Relaxed crystal structures

EuTiF6 (Fm-3m), relaxed in r2SCAN:
{"group": "Fm-3m", "cell": {"a": 8.501}, "sites": [["Eu", "4a", 0, 0, 0], ["Ti", "4b", 0.5, 0.5, 0.5], ["F", "24e", 0.2772, 0, 0]]}

TiF4 (I4122), relaxed in r2SCAN:
{"group": "I4_122", "cell": {"a": 8.173, "c": 12.978}, "sites": [["Ti", "8d", 0.1358, 0.1358, 0], ["F", "8c", 0, 0, 0.0894], ["F", "8f", 0.2071, 0.25, 0.125], ["F", "16g", 1.0097, 0.3093, 0.9821]]}

RbTiF5 (Imma), relaxed in r2SCAN:
{"group": "Imma", "cell": {"a": 5.43, "b": 6.358, "c": 13.331}, "sites": [["Rb", "4e", 0, 0.25, 0.6349], ["Ti", "4e", 0, 0.25, 0.1405], ["F", "4c", 0.25, 0.25, 0.25], ["F", "8i", 0.2456, 0.25, 0.05], ["F", "8h", 0, 0.963, 0.1609]]}

KTiF5 (Imma), relaxed in r2SCAN:
{"group": "Imma", "cell": {"a": 5.387, "b": 6.314, "c": 12.723}, "sites": [["K", "4e", 0, 0.25, 0.6392], ["Ti", "4e", 0, 0.25, 0.1354], ["F", "4c", 0.25, 0.25, 0.25], ["F", "8i", 0.2475, 0.25, 0.0407], ["F", "8h", 0, 0.9613, 0.159]]}

TlTiF5 (Imma), relaxed in r2SCAN:
{"group": "Imma", "cell": {"a": 5.401, "b": 6.398, "c": 13.137}, "sites": [["Tl", "4e", 0, 0.25, 0.6354], ["Ti", "4e", 0, 0.25, 0.1386], ["F", "4c", 0.25, 0.25, 0.25], ["F", "8i", 0.2474, 0.25, 0.0467], ["F", "8h", 0, 0.9641, 0.1575]]}

BaTiF5 (Imma), relaxed in r2SCAN:
{"group": "Imma", "cell": {"a": 5.269, "b": 6.403, "c": 13.055}, "sites": [["Ba", "4e", 0, 0.25, 0.6357], ["Ti", "4e", 0, 0.25, 0.1378], ["F", "4c", 0.25, 0.25, 0.25], ["F", "8i", 0.2537, 0.25, 0.0335], ["F", "8h", 0, 0.9442, 0.1692]]}

AgTiF5 (Imma), relaxed in r2SCAN:
{"group": "Imma", "cell": {"a": 5.393, "b": 8.131, "c": 10.995}, "sites": [["Ag", "4b", 0, 0, 0.5], ["Ti", "4e", 0, 0.25, 0.1188], ["F", "4c", 0.25, 0.25, 0.25], ["F", "8i", 0.2555, 0.25, 0.0074], ["F", "8h", 0, 0.0271, 0.1294]]}

NaTiF5 (I212121), relaxed in r2SCAN:
{"group": "I2_12_12_1", "cell": {"a": 5.168, "b": 7.809, "c": 11.781}, "sites": [["Na", "4a", 0.4352, 0, 0.25], ["Ti", "4c", 0, 0.25, 0.3781], ["F", "4b", 0.25, 0.6893, 0], ["F", "8d", 0.2483, 0.3033, 0.2736], ["F", "8d", 0.125, 0.0311, 0.3847]]}

KTiF5 (Ima2), relaxed in r2SCAN:
{"group": "Ima2", "cell": {"a": 5.431, "b": 13.599, "c": 5.515}, "sites": [["K", "4b", 0.25, 0.8606, 0.7], ["Ti", "4b", 0.25, 0.0976, 0.1689], ["F", "4a", 0, 0, 1.0382], ["F", "8c", 0.5003, 0.1764, 1.2636], ["F", "4b", 0.25, 0.0219, 0.4409], ["F", "4b", 0.25, 0.1417, 0.8556]]}

AgTiF5 (Imm2), relaxed in r2SCAN:
{"group": "Imm2", "cell": {"a": 5.407, "b": 7.939, "c": 10.18}, "sites": [["Ag", "4d", 0, 0.2721, 0.736], ["Ti", "2a", 0, 0, 0.0103], ["Ti", "2b", 0, 0.5, 0.2211], ["F", "4c", 0.2525, 0, 0.1297], ["F", "4c", 0.2421, 0, 0.6111], ["F", "4c", 0.2481, 0, 0.8663], ["F", "4d", 0, 0.2261, 0.9741], ["F", "4d", 0, 0.2703, 0.2483]]}

KTiF5 (Imm2), relaxed in r2SCAN:
{"group": "Imm2", "cell": {"a": 5.527, "b": 9.056, "c": 9.988}, "sites": [["K", "4d", 0, 0.2549, 0.736], ["Ti", "2a", 0, 0, 0.0415], ["Ti", "2b", 0, 0.5, 0.251], ["F", "4c", 0.2432, 0, 0.1636], ["F", "4c", 0.2535, 0, 0.6334], ["F", "4c", 0.245, 0, 0.8937], ["F", "4d", 0, 0.199, 1.011], ["F", "4d", 0, 0.2991, 0.2774]]}

AgTiF5 (C2), relaxed in r2SCAN:
{"group": "I2", "cell": {"a": 8.326, "b": 9.909, "c": 5.34, "beta": 86.04}, "sites": [["Ag", "4c", 0.2118, 0.231, 0.5023], ["Ti", "2a", 0, -0.0014, 0], ["Ti", "2b", 0.5, 0.2055, 0], ["F", "4c", 0.0299, 0.1265, 0.2409], ["F", "4c", 0.2096, 0.9661, 0.894], ["F", "4c", 0.0503, 0.8556, 0.246], ["F", "4c", 0.4383, 0.0914, 0.248], ["F", "4c", 0.2922, 0.2348, 0.9147]]}

AuTiF5 (C2), relaxed in r2SCAN:
{"group": "I2", "cell": {"a": 8.113, "b": 10.104, "c": 5.354, "beta": 77}, "sites": [["Au", "4c", 0.0904, 0.293, 0.693], ["Ti", "2a", 0, -0.0353, 0], ["Ti", "2b", 0.5, 0.1803, 0], ["F", "4c", 0.0132, 0.0979, 0.2377], ["F", "4c", 0.2354, 0.9558, 0.8607], ["F", "4c", 0.0438, 0.8365, 0.2281], ["F", "4c", 0.4435, 0.0653, 0.2545], ["F", "4c", 0.2851, 0.2252, 0.9838]]}
